Relaxed structures from a DFT study of these cases:
- a 2-atom Pt cluster on TiN(111), with a full layer of NH in the places of the next N
- a single Pt adatom on TiN(111), with a full layer of NH in the places of the next N
- a 3-atom Pt cluster on TiN(111), with a full layer of NH in the places of the next N
- a 4-atom Pt cluster on TiN(111), with a full layer of NH in the places of the next N
- a 5-atom Pt cluster on TiN(111), with a full layer of NH in the places of the next N
- a 6-atom Pt cluster on TiN(111), with a full layer of NH in the places of the next N

They can include metastable forms and reference structures, such as a clean host or a free molecule. Learned potentials proposed many of the starting structures, and made any amorphous part.

A slab (H12N48O12PtTi48), relaxed in r2SCAN+rVV10 with the first 48 atoms held:
121
Lattice="10.3475 0 0 -5.1737 8.9612 0 0 0 28.9" pbc="T T F"
O 1.725 0 2
O 6.898 0 2
O -0.862 1.494 2
O 4.311 1.494 2
O 1.725 2.987 2
O 6.898 2.987 2
O -0.862 4.481 2
O 4.311 4.481 2
O -3.449 5.974 2
O 1.725 5.974 2
O -0.862 7.468 2
O 4.311 7.468 2
Ti 3.449 0 2.95
Ti 8.623 0 2.95
Ti 0.862 1.494 2.95
Ti 6.036 1.494 2.95
Ti -1.725 2.987 2.95
Ti 3.449 2.987 2.95
Ti 0.862 4.481 2.95
Ti 6.036 4.481 2.95
Ti -1.725 5.974 2.95
Ti 3.449 5.974 2.95
Ti -4.312 7.468 2.95
Ti 0.862 7.468 2.95
N 0 0 4.17
N 5.174 0 4.17
N 2.587 1.494 4.17
N 7.761 1.494 4.17
N 0 2.987 4.17
N 5.174 2.987 4.17
N -2.587 4.481 4.17
N 2.587 4.481 4.17
N 0 5.974 4.17
N 5.174 5.974 4.17
N -2.587 7.468 4.17
N 2.587 7.468 4.17
Ti 1.725 0 5.389
Ti 6.898 0 5.389
Ti -0.862 1.494 5.389
Ti 4.311 1.494 5.389
Ti 1.725 2.987 5.389
Ti 6.898 2.987 5.389
Ti -0.862 4.481 5.389
Ti 4.311 4.481 5.389
Ti -3.449 5.974 5.389
Ti 1.725 5.974 5.389
Ti -0.862 7.468 5.389
Ti 4.311 7.468 5.389
N 8.621 0.003 6.606
N 0.865 1.494 6.603
N 6.035 1.492 6.603
N -1.723 2.99 6.606
N 3.453 2.987 6.605
N 0.866 4.483 6.608
N 6.038 4.483 6.606
N -1.725 5.973 6.609
N 3.448 5.977 6.603
N -4.312 7.472 6.608
N 0.858 7.465 6.611
N -1.725 8.956 6.611
Ti 0 0.01 7.824
Ti 5.179 0.01 7.815
Ti 2.586 1.493 7.819
Ti 7.755 1.502 7.826
Ti 0.007 2.984 7.81
Ti 5.184 2.986 7.826
Ti -2.585 4.484 7.824
Ti 2.596 4.486 7.824
Ti -0.014 5.971 7.833
Ti 5.167 5.979 7.81
Ti -2.583 7.454 7.833
Ti 2.587 7.467 7.819
N 1.725 0.006 9.043
N 6.894 0 9.046
N -0.857 1.493 9.038
N 4.314 1.49 9.046
N 1.727 2.986 9.043
N 6.899 2.988 9.043
N 4.309 4.485 9.037
N 1.729 5.978 9.043
N 4.31 7.469 9.043
N -0.872 4.493 9.055
N -3.434 5.973 9.054
N -0.878 7.44 9.07
Ti -1.685 2.961 10.215
Ti 5.993 4.502 10.213
Ti 8.616 0.006 10.27
Ti 0.864 1.509 10.304
Ti 6.037 1.495 10.292
Ti 3.457 2.984 10.27
Ti 0.877 4.476 10.261
Ti 3.461 5.983 10.304
Ti 0.86 7.46 10.279
Ti 6.024 7.478 10.261
Ti -1.73 8.955 10.279
Ti -1.741 5.946 10.411
N 10.341 0.009 11.339
N 2.593 1.498 11.344
N 7.761 1.501 11.346
N 0.015 2.989 11.341
N 5.181 2.991 11.347
N 2.598 4.479 11.339
N 0.053 5.972 11.335
N 5.168 5.987 11.342
N -2.616 7.511 11.335
N 2.588 7.476 11.344
N -0.001 8.96 11.342
N 7.72 4.407 11.497
H 7.229 3.591 11.896
H -0.13 3.121 12.341
H 5.353 5.928 12.342
H 2.593 1.502 12.359
H 7.828 1.486 12.36
H 5.127 3.04 12.36
H 2.57 4.473 12.353
H -0.061 5.881 12.351
H -2.636 7.368 12.352
H 2.591 7.478 12.359
H -0.01 8.945 12.357
H 5.176 8.943 12.354
Pt -2.168 5.196 13.213

A slab (H12N48O12PtTi48), relaxed in r2SCAN+rVV10 with the first 48 atoms held:
121
Lattice="10.3475 0 0 -5.1737 8.9612 0 0 0 28.9" pbc="T T F"
O 1.725 0 2
O 6.898 0 2
O -0.862 1.494 2
O 4.311 1.494 2
O 1.725 2.987 2
O 6.898 2.987 2
O -0.862 4.481 2
O 4.311 4.481 2
O -3.449 5.974 2
O 1.725 5.974 2
O -0.862 7.468 2
O 4.311 7.468 2
Ti 3.449 0 2.95
Ti 8.623 0 2.95
Ti 0.862 1.494 2.95
Ti 6.036 1.494 2.95
Ti -1.725 2.987 2.95
Ti 3.449 2.987 2.95
Ti 0.862 4.481 2.95
Ti 6.036 4.481 2.95
Ti -1.725 5.974 2.95
Ti 3.449 5.974 2.95
Ti -4.312 7.468 2.95
Ti 0.862 7.468 2.95
N 0 0 4.17
N 5.174 0 4.17
N 2.587 1.494 4.17
N 7.761 1.494 4.17
N 0 2.987 4.17
N 5.174 2.987 4.17
N -2.587 4.481 4.17
N 2.587 4.481 4.17
N 0 5.974 4.17
N 5.174 5.974 4.17
N -2.587 7.468 4.17
N 2.587 7.468 4.17
Ti 1.725 0 5.389
Ti 6.898 0 5.389
Ti -0.862 1.494 5.389
Ti 4.311 1.494 5.389
Ti 1.725 2.987 5.389
Ti 6.898 2.987 5.389
Ti -0.862 4.481 5.389
Ti 4.311 4.481 5.389
Ti -3.449 5.974 5.389
Ti 1.725 5.974 5.389
Ti -0.862 7.468 5.389
Ti 4.311 7.468 5.389
N 3.453 0.002 6.61
N 0.862 1.491 6.597
N 6.037 1.498 6.601
N 3.45 2.988 6.602
N 8.614 2.992 6.61
N 0.855 4.481 6.605
N 6.041 4.484 6.613
N -1.724 5.975 6.61
N 3.452 5.967 6.596
N -4.305 7.465 6.608
N 0.859 7.466 6.605
N 3.449 8.96 6.598
Ti 0.001 0.005 7.819
Ti 5.19 0.011 7.798
Ti 2.571 1.498 7.812
Ti 7.756 1.483 7.814
Ti -0.007 2.972 7.787
Ti 5.176 2.984 7.812
Ti -2.578 4.51 7.842
Ti 2.579 4.485 7.807
Ti -0.016 5.974 7.843
Ti 5.159 5.98 7.8
Ti 2.597 7.449 7.797
Ti -2.568 7.463 7.827
N 1.722 0.003 9.028
N 6.89 0.017 9.032
N -0.856 1.5 9.033
N 4.314 1.49 9.032
N 1.738 2.983 9.031
N 6.895 2.981 9.028
N 4.312 4.483 9.03
N 1.735 5.978 9.026
N 4.31 7.467 9.032
N -0.874 4.508 9.075
N -3.434 5.961 9.067
N -0.879 7.44 9.072
Ti 3.449 0.004 10.236
Ti -1.709 2.973 10.238
Ti 0.886 4.46 10.217
Ti 0.88 7.492 10.217
Ti 6.031 7.466 10.248
Ti 8.624 0.001 10.263
Ti 0.861 1.497 10.292
Ti 6.007 4.439 10.335
Ti 3.446 5.986 10.272
Ti 6.005 1.536 10.384
Ti 3.503 2.991 10.351
Ti -1.689 5.97 10.656
N 10.342 0.004 11.326
N 2.576 1.495 11.331
N 7.772 1.48 11.332
N 0.002 2.986 11.322
N 5.165 2.986 11.267
N 2.585 4.49 11.332
N 5.172 5.987 11.328
N 2.595 7.472 11.33
N -2.646 7.565 11.342
N -0.004 8.949 11.327
N 7.719 4.382 11.353
N 0.143 5.975 11.387
H 2.628 1.466 12.344
H 7.784 1.527 12.346
H -0.038 3.118 12.331
H 2.595 4.471 12.348
H 0.632 5.97 12.32
H 5.203 5.966 12.344
H 2.564 7.507 12.344
H -0.075 8.821 12.335
H 5.169 8.948 12.34
H 7.729 4.322 12.377
H -2.62 7.595 12.368
Pt -1.122 5.987 13.193
H -2.177 5.986 14.357

A slab (H12N48O12PtTi48), relaxed in RPBE with the first 48 atoms held:
121
Lattice="10.3475 0 0 -5.1737 8.9612 0 0 0 28.9" pbc="T T F"
O 1.725 0 2
O 6.898 0 2
O -0.862 1.494 2
O 4.311 1.494 2
O 1.725 2.987 2
O 6.898 2.987 2
O -0.862 4.481 2
O 4.311 4.481 2
O -3.449 5.974 2
O 1.725 5.974 2
O -0.862 7.468 2
O 4.311 7.468 2
Ti 3.449 0 2.95
Ti 8.623 0 2.95
Ti 0.862 1.494 2.95
Ti 6.036 1.494 2.95
Ti -1.725 2.987 2.95
Ti 3.449 2.987 2.95
Ti 0.862 4.481 2.95
Ti 6.036 4.481 2.95
Ti -1.725 5.974 2.95
Ti 3.449 5.974 2.95
Ti -4.312 7.468 2.95
Ti 0.862 7.468 2.95
N 0 0 4.17
N 5.174 0 4.17
N 2.587 1.494 4.17
N 7.761 1.494 4.17
N 0 2.987 4.17
N 5.174 2.987 4.17
N -2.587 4.481 4.17
N 2.587 4.481 4.17
N 0 5.974 4.17
N 5.174 5.974 4.17
N -2.587 7.468 4.17
N 2.587 7.468 4.17
Ti 1.725 0 5.389
Ti 6.898 0 5.389
Ti -0.862 1.494 5.389
Ti 4.311 1.494 5.389
Ti 1.725 2.987 5.389
Ti 6.898 2.987 5.389
Ti -0.862 4.481 5.389
Ti 4.311 4.481 5.389
Ti -3.449 5.974 5.389
Ti 1.725 5.974 5.389
Ti -0.862 7.468 5.389
Ti 4.311 7.468 5.389
N 8.62 0.004 6.639
N 0.865 1.494 6.637
N 6.035 1.492 6.638
N -1.723 2.989 6.638
N 3.453 2.987 6.639
N 0.867 4.482 6.641
N 6.037 4.483 6.639
N -1.725 5.973 6.641
N 3.448 5.977 6.637
N -4.313 7.473 6.641
N 0.858 7.465 6.644
N -1.725 8.956 6.644
Ti -0.001 0.011 7.883
Ti 5.179 0.01 7.876
Ti 2.587 1.492 7.878
Ti 7.754 1.504 7.886
Ti 0.006 2.985 7.87
Ti 5.186 2.986 7.886
Ti -2.587 4.48 7.88
Ti 2.596 4.485 7.883
Ti -0.014 5.971 7.891
Ti 5.169 5.979 7.87
Ti -2.584 7.454 7.891
Ti 2.585 7.467 7.878
N 1.726 0.004 9.12
N -0.859 1.497 9.116
N 4.313 1.488 9.123
N 1.727 2.987 9.119
N 6.899 2.989 9.123
N -0.87 4.489 9.124
N 4.313 4.486 9.116
N -3.438 5.972 9.124
N 1.727 5.977 9.12
N -0.876 7.445 9.139
N 4.31 7.47 9.119
N 1.719 8.96 9.123
Ti -1.686 2.964 10.315
Ti 5.996 4.503 10.314
Ti 8.616 0.007 10.365
Ti 0.864 1.51 10.401
Ti 6.038 1.497 10.388
Ti 3.458 2.984 10.365
Ti 0.877 4.478 10.358
Ti 3.462 5.984 10.401
Ti 0.855 7.456 10.384
Ti 6.027 7.479 10.358
Ti -1.732 8.949 10.384
Ti -1.747 5.936 10.468
N 10.34 0.01 11.461
N 2.594 1.498 11.467
N 7.76 1.502 11.47
N 0.019 2.986 11.463
N 5.182 2.992 11.471
N 2.599 4.479 11.461
N 0.039 5.968 11.455
N 5.164 5.989 11.463
N -2.612 7.498 11.456
N 2.587 7.476 11.467
N -0.002 8.958 11.468
N 7.743 4.447 11.671
H 7.233 3.6 11.994
H 2.595 1.499 12.488
H 7.825 1.484 12.49
H 5.127 3.037 12.49
H -0.125 3.115 12.469
H 2.569 4.473 12.481
H -0.132 5.865 12.47
H 5.345 5.929 12.469
H -2.616 7.299 12.47
H 2.587 7.479 12.488
H -0.009 8.945 12.489
H 5.175 8.942 12.481
Pt -2.216 5.109 13.482

A slab (H12N48O12PtTi48), relaxed in PBEsol with the first 48 atoms held:
121
Lattice="10.3475 0 0 -5.1737 8.9612 0 0 0 28.9" pbc="T T F"
O 1.725 0 2
O 6.898 0 2
O -0.862 1.494 2
O 4.311 1.494 2
O 1.725 2.987 2
O 6.898 2.987 2
O -0.862 4.481 2
O 4.311 4.481 2
O -3.449 5.974 2
O 1.725 5.974 2
O -0.862 7.468 2
O 4.311 7.468 2
Ti 3.449 0 2.95
Ti 8.623 0 2.95
Ti 0.862 1.494 2.95
Ti 6.036 1.494 2.95
Ti -1.725 2.987 2.95
Ti 3.449 2.987 2.95
Ti 0.862 4.481 2.95
Ti 6.036 4.481 2.95
Ti -1.725 5.974 2.95
Ti 3.449 5.974 2.95
Ti -4.312 7.468 2.95
Ti 0.862 7.468 2.95
N 0 0 4.17
N 5.174 0 4.17
N 2.587 1.494 4.17
N 7.761 1.494 4.17
N 0 2.987 4.17
N 5.174 2.987 4.17
N -2.587 4.481 4.17
N 2.587 4.481 4.17
N 0 5.974 4.17
N 5.174 5.974 4.17
N -2.587 7.468 4.17
N 2.587 7.468 4.17
Ti 1.725 0 5.389
Ti 6.898 0 5.389
Ti -0.862 1.494 5.389
Ti 4.311 1.494 5.389
Ti 1.725 2.987 5.389
Ti 6.898 2.987 5.389
Ti -0.862 4.481 5.389
Ti 4.311 4.481 5.389
Ti -3.449 5.974 5.389
Ti 1.725 5.974 5.389
Ti -0.862 7.468 5.389
Ti 4.311 7.468 5.389
N 8.62 0.003 6.592
N 0.865 1.494 6.59
N 6.035 1.491 6.591
N -1.723 2.989 6.591
N 3.453 2.987 6.592
N 0.867 4.483 6.593
N 6.037 4.483 6.591
N -1.725 5.973 6.594
N 3.448 5.977 6.59
N -4.312 7.473 6.593
N 0.858 7.465 6.597
N -1.725 8.956 6.597
Ti 0 0.009 7.804
Ti 5.177 0.007 7.797
Ti 2.588 1.492 7.8
Ti 7.756 1.502 7.805
Ti 0.007 2.986 7.789
Ti 5.184 2.988 7.805
Ti -2.587 4.481 7.799
Ti 2.594 4.485 7.804
Ti -0.012 5.971 7.809
Ti 5.169 5.98 7.788
Ti -2.584 7.455 7.809
Ti 2.584 7.468 7.799
N 1.726 0.006 9.012
N -0.858 1.494 9.005
N 4.313 1.488 9.015
N 1.728 2.988 9.011
N 6.899 2.988 9.009
N -0.872 4.493 9.017
N 4.31 4.485 9.004
N -3.433 5.973 9.017
N 1.729 5.978 9.012
N -0.878 7.441 9.036
N 4.31 7.471 9.011
N 1.719 8.96 9.015
Ti 8.617 0.006 10.225
Ti 6.035 1.492 10.244
Ti -1.688 2.963 10.172
Ti 3.457 2.985 10.225
Ti 0.88 4.482 10.218
Ti 5.996 4.502 10.17
Ti -4.319 7.484 10.218
Ti 0.86 7.454 10.245
Ti -1.736 8.953 10.245
Ti 0.859 1.517 10.257
Ti -1.739 5.95 10.34
Ti 3.471 5.983 10.257
N 10.338 0.014 11.294
N 2.593 1.503 11.301
N 7.759 1.504 11.303
N 0.015 2.992 11.301
N 5.184 2.991 11.304
N 2.604 4.479 11.294
N 0.06 5.97 11.293
N 5.171 5.989 11.3
N -2.621 7.517 11.293
N 2.592 7.477 11.301
N -0.001 8.959 11.301
N 7.719 4.405 11.449
H 7.215 3.57 11.831
H 2.58 1.5 12.323
H 7.831 1.48 12.325
H 5.119 3.04 12.325
H -0.151 3.151 12.303
H 2.565 4.482 12.317
H -0.177 5.842 12.308
H 5.389 5.926 12.304
H -2.612 7.247 12.308
H 2.596 7.466 12.323
H -5.162 8.944 12.317
H -0.013 8.938 12.324
Pt -2.144 5.239 13.129

A slab (H12N48O12Pt2Ti48), relaxed in r2SCAN+rVV10 with the first 48 atoms held:
122
Lattice="10.3475 0 0 -5.1737 8.9612 0 0 0 28.9" pbc="T T F"
O 1.725 0 2
O 6.898 0 2
O -0.862 1.494 2
O 4.311 1.494 2
O 1.725 2.987 2
O 6.898 2.987 2
O -0.862 4.481 2
O 4.311 4.481 2
O -3.449 5.974 2
O 1.725 5.974 2
O -0.862 7.468 2
O 4.311 7.468 2
Ti 3.449 0 2.95
Ti 8.623 0 2.95
Ti 0.862 1.494 2.95
Ti 6.036 1.494 2.95
Ti -1.725 2.987 2.95
Ti 3.449 2.987 2.95
Ti 0.862 4.481 2.95
Ti 6.036 4.481 2.95
Ti -1.725 5.974 2.95
Ti 3.449 5.974 2.95
Ti -4.312 7.468 2.95
Ti 0.862 7.468 2.95
N 0 0 4.17
N 5.174 0 4.17
N 2.587 1.494 4.17
N 7.761 1.494 4.17
N 0 2.987 4.17
N 5.174 2.987 4.17
N -2.587 4.481 4.17
N 2.587 4.481 4.17
N 0 5.974 4.17
N 5.174 5.974 4.17
N -2.587 7.468 4.17
N 2.587 7.468 4.17
Ti 1.725 0 5.389
Ti 6.898 0 5.389
Ti -0.862 1.494 5.389
Ti 4.311 1.494 5.389
Ti 1.725 2.987 5.389
Ti 6.898 2.987 5.389
Ti -0.862 4.481 5.389
Ti 4.311 4.481 5.389
Ti -3.449 5.974 5.389
Ti 1.725 5.974 5.389
Ti -0.862 7.468 5.389
Ti 4.311 7.468 5.389
N 3.444 0.004 6.615
N 8.628 0.003 6.611
N 0.866 1.495 6.611
N 6.031 1.494 6.6
N -1.719 2.986 6.611
N 3.444 2.986 6.615
N 0.864 4.48 6.614
N 6.034 4.48 6.607
N -1.724 5.975 6.604
N 3.45 5.975 6.604
N -4.31 7.471 6.614
N 0.862 7.471 6.607
Ti 0.016 0.022 7.846
Ti 5.174 0.012 7.831
Ti 2.567 1.496 7.849
Ti 7.737 1.496 7.805
Ti 0.015 2.972 7.842
Ti 5.173 2.98 7.83
Ti -2.583 4.487 7.818
Ti 2.596 4.497 7.826
Ti -0.004 5.981 7.827
Ti 5.17 5.973 7.829
Ti -2.578 7.456 7.824
Ti 2.592 7.467 7.818
N 6.896 0.006 9.04
N 4.326 1.496 9.048
N 6.895 2.984 9.039
N -0.865 4.491 9.029
N 4.312 4.488 9.046
N -3.446 5.978 9.046
N 1.728 5.973 9.046
N -0.862 7.464 9.045
N 4.308 7.462 9.031
N 1.712 0.029 9.084
N -0.837 1.495 9.054
N 1.712 2.961 9.085
Ti 8.62 0.009 10.237
Ti 3.475 3 10.248
Ti 8.621 2.988 10.233
Ti -1.7 8.957 10.244
Ti 6.069 1.498 10.335
Ti 0.858 4.484 10.274
Ti 6.04 4.489 10.282
Ti -1.735 5.987 10.313
Ti 3.439 5.971 10.314
Ti -4.316 7.473 10.273
Ti 0.864 7.468 10.281
Ti 0.902 1.5 10.614
N 7.784 1.496 11.339
N 5.194 2.995 11.35
N -0.076 3.087 11.342
N -2.589 4.486 11.333
N 2.585 4.482 11.337
N -0.005 5.982 11.342
N 5.168 5.971 11.342
N -2.588 7.47 11.337
N 2.584 7.466 11.334
N 5.102 8.869 11.345
N 0.02 8.957 11.349
N 2.752 1.494 11.44
H 8.079 1.499 12.337
H 2.518 4.357 12.345
H 7.794 4.393 12.345
H 2.613 7.547 12.347
H -2.654 7.587 12.347
H 3.234 1.478 12.383
H 5.19 3.013 12.365
H -0.255 3.078 12.364
H 0.007 5.94 12.356
H 5.183 5.999 12.357
H 0.017 8.929 12.364
H 4.935 8.871 12.365
Pt 1.395 1.51 13.097
Pt -0.646 1.551 14.334

A slab (H12N48O12Pt2Ti48, net moment 1 μB), relaxed in r2SCAN+rVV10 with the first 48 atoms held:
122
Lattice="10.3475 0 0 -5.1737 8.9612 0 0 0 28.9" pbc="T T F"
O 1.725 0 2
O 6.898 0 2
O -0.862 1.494 2
O 4.311 1.494 2
O 1.725 2.987 2
O 6.898 2.987 2
O -0.862 4.481 2
O 4.311 4.481 2
O -3.449 5.974 2
O 1.725 5.974 2
O -0.862 7.468 2
O 4.311 7.468 2
Ti 3.449 0 2.95
Ti 8.623 0 2.95
Ti 0.862 1.494 2.95
Ti 6.036 1.494 2.95
Ti -1.725 2.987 2.95
Ti 3.449 2.987 2.95
Ti 0.862 4.481 2.95
Ti 6.036 4.481 2.95
Ti -1.725 5.974 2.95
Ti 3.449 5.974 2.95
Ti -4.312 7.468 2.95
Ti 0.862 7.468 2.95
N 0 0 4.17
N 5.174 0 4.17
N 2.587 1.494 4.17
N 7.761 1.494 4.17
N 0 2.987 4.17
N 5.174 2.987 4.17
N -2.587 4.481 4.17
N 2.587 4.481 4.17
N 0 5.974 4.17
N 5.174 5.974 4.17
N -2.587 7.468 4.17
N 2.587 7.468 4.17
Ti 1.725 0 5.389
Ti 6.898 0 5.389
Ti -0.862 1.494 5.389
Ti 4.311 1.494 5.389
Ti 1.725 2.987 5.389
Ti 6.898 2.987 5.389
Ti -0.862 4.481 5.389
Ti 4.311 4.481 5.389
Ti -3.449 5.974 5.389
Ti 1.725 5.974 5.389
Ti -0.862 7.468 5.389
Ti 4.311 7.468 5.389
N 3.45 0.002 6.607
N 8.618 0.004 6.609
N 0.861 1.493 6.603
N 6.036 1.496 6.609
N 3.454 2.983 6.609
N 8.622 2.986 6.61
N 0.865 4.478 6.601
N 6.037 4.477 6.609
N -1.724 5.975 6.599
N 3.452 5.971 6.598
N 0.863 7.472 6.606
N 6.034 7.467 6.601
Ti -0.002 0.003 7.814
Ti 5.182 0.016 7.827
Ti 2.577 1.492 7.811
Ti 7.745 1.495 7.838
Ti 0.007 2.984 7.825
Ti 5.184 2.976 7.84
Ti -2.578 4.494 7.809
Ti 2.594 4.482 7.817
Ti -0.004 5.968 7.803
Ti 5.167 5.973 7.82
Ti -2.59 7.459 7.812
Ti 2.598 7.45 7.797
N 1.725 0.001 9.038
N -0.856 1.492 9.038
N 1.723 2.985 9.041
N -0.863 4.482 9.042
N 4.308 4.488 9.039
N -3.445 5.976 9.038
N 1.729 5.971 9.03
N -0.867 7.46 9.017
N 4.308 7.468 9.041
N 6.888 0.024 9.058
N 4.34 1.497 9.074
N 6.884 2.964 9.074
Ti 3.417 2.999 10.236
Ti 6.049 4.507 10.23
Ti 0.868 7.466 10.225
Ti 0.869 1.491 10.304
Ti -1.725 2.988 10.262
Ti 0.858 4.485 10.28
Ti -1.719 5.964 10.295
Ti 3.45 5.985 10.302
Ti -4.302 7.469 10.276
Ti -1.727 8.955 10.257
Ti 3.451 8.955 10.257
Ti 6.001 1.507 10.564
N 2.584 1.488 11.328
N 0.004 2.987 11.338
N -2.584 4.481 11.333
N 2.58 4.49 11.344
N 0.003 5.974 11.333
N 5.174 5.984 11.341
N -2.586 7.462 11.338
N 2.581 7.47 11.329
N -0.046 8.845 11.318
N -5.169 8.958 11.337
N 7.839 1.487 11.352
N 5.114 3.113 11.432
H 2.742 1.478 12.335
H 4.879 3.666 12.291
H 7.712 4.424 12.347
H 0.044 6.089 12.343
H 2.455 7.566 12.338
H 7.885 1.458 12.372
H -0.013 3.001 12.353
H 2.559 4.472 12.359
H 5.209 6.016 12.356
H -2.518 7.515 12.351
H -0.018 8.66 12.354
H 5.157 8.942 12.352
Pt 5.56 1.938 13.116
Pt 5.669 0.045 14.521

A slab (H12N48O12Pt2Ti48, net moment 1.1 μB), relaxed in r2SCAN+rVV10 with the first 48 atoms held:
122
Lattice="10.3475 0 0 -5.1737 8.9612 0 0 0 28.9" pbc="T T F"
O 1.725 0 2
O 6.898 0 2
O -0.862 1.494 2
O 4.311 1.494 2
O 1.725 2.987 2
O 6.898 2.987 2
O -0.862 4.481 2
O 4.311 4.481 2
O -3.449 5.974 2
O 1.725 5.974 2
O -0.862 7.468 2
O 4.311 7.468 2
Ti 3.449 0 2.95
Ti 8.623 0 2.95
Ti 0.862 1.494 2.95
Ti 6.036 1.494 2.95
Ti -1.725 2.987 2.95
Ti 3.449 2.987 2.95
Ti 0.862 4.481 2.95
Ti 6.036 4.481 2.95
Ti -1.725 5.974 2.95
Ti 3.449 5.974 2.95
Ti -4.312 7.468 2.95
Ti 0.862 7.468 2.95
N 0 0 4.17
N 5.174 0 4.17
N 2.587 1.494 4.17
N 7.761 1.494 4.17
N 0 2.987 4.17
N 5.174 2.987 4.17
N -2.587 4.481 4.17
N 2.587 4.481 4.17
N 0 5.974 4.17
N 5.174 5.974 4.17
N -2.587 7.468 4.17
N 2.587 7.468 4.17
Ti 1.725 0 5.389
Ti 6.898 0 5.389
Ti -0.862 1.494 5.389
Ti 4.311 1.494 5.389
Ti 1.725 2.987 5.389
Ti 6.898 2.987 5.389
Ti -0.862 4.481 5.389
Ti 4.311 4.481 5.389
Ti -3.449 5.974 5.389
Ti 1.725 5.974 5.389
Ti -0.862 7.468 5.389
Ti 4.311 7.468 5.389
N 0.861 1.495 6.601
N 6.036 1.489 6.606
N -1.723 2.99 6.598
N 3.449 2.987 6.6
N 0.863 4.485 6.608
N 6.038 4.482 6.601
N -1.72 5.978 6.608
N 3.448 5.976 6.609
N -4.312 7.468 6.602
N 0.861 7.466 6.609
N -1.723 8.96 6.608
N 3.445 8.958 6.608
Ti 2.585 1.501 7.815
Ti 7.771 1.511 7.797
Ti -0.007 2.99 7.818
Ti 5.17 2.991 7.806
Ti -2.58 4.478 7.817
Ti 2.594 4.47 7.809
Ti 0.009 5.987 7.839
Ti 5.182 5.977 7.82
Ti -2.597 7.469 7.812
Ti 2.571 7.467 7.834
Ti 0.008 8.947 7.831
Ti -5.173 8.958 7.812
N 4.307 1.501 9.025
N 9.482 1.495 9.038
N 1.728 2.986 9.038
N 6.902 2.989 9.033
N -0.867 4.473 9.039
N 4.31 4.48 9.04
N -3.451 5.976 9.04
N 4.318 7.469 9.033
N -3.449 8.96 9.04
N 1.709 5.997 9.074
N -0.833 7.466 9.075
N 1.713 8.938 9.057
Ti 8.622 0.006 10.25
Ti 6.041 1.497 10.233
Ti 0.872 4.454 10.234
Ti -1.754 5.964 10.235
Ti 3.446 0.005 10.263
Ti 0.867 1.492 10.273
Ti 3.453 2.997 10.296
Ti 8.619 2.975 10.306
Ti 6.034 4.48 10.276
Ti 3.451 5.973 10.261
Ti -4.305 7.473 10.303
Ti 0.837 7.445 10.554
N 0.004 0.003 11.334
N 5.13 0.105 11.331
N 2.585 1.501 11.336
N 7.755 1.488 11.332
N -0.001 2.976 11.342
N 5.175 2.991 11.332
N 2.59 4.48 11.331
N 7.752 4.472 11.343
N 5.179 5.974 11.337
N -2.59 7.471 11.33
N 2.68 7.477 11.344
N -0.066 5.849 11.43
H 10.309 0.018 12.349
H 7.639 1.352 12.339
H 5.213 2.925 12.345
H 2.531 4.558 12.344
H -0.325 5.328 12.307
H -2.454 7.465 12.34
H 5.182 0.247 12.356
H 2.618 1.471 12.351
H 0.025 2.953 12.357
H 7.729 4.487 12.359
H 5.154 5.968 12.352
H 2.737 7.533 12.364
Pt 0.488 6.981 13.111
Pt 1.081 8.714 14.595
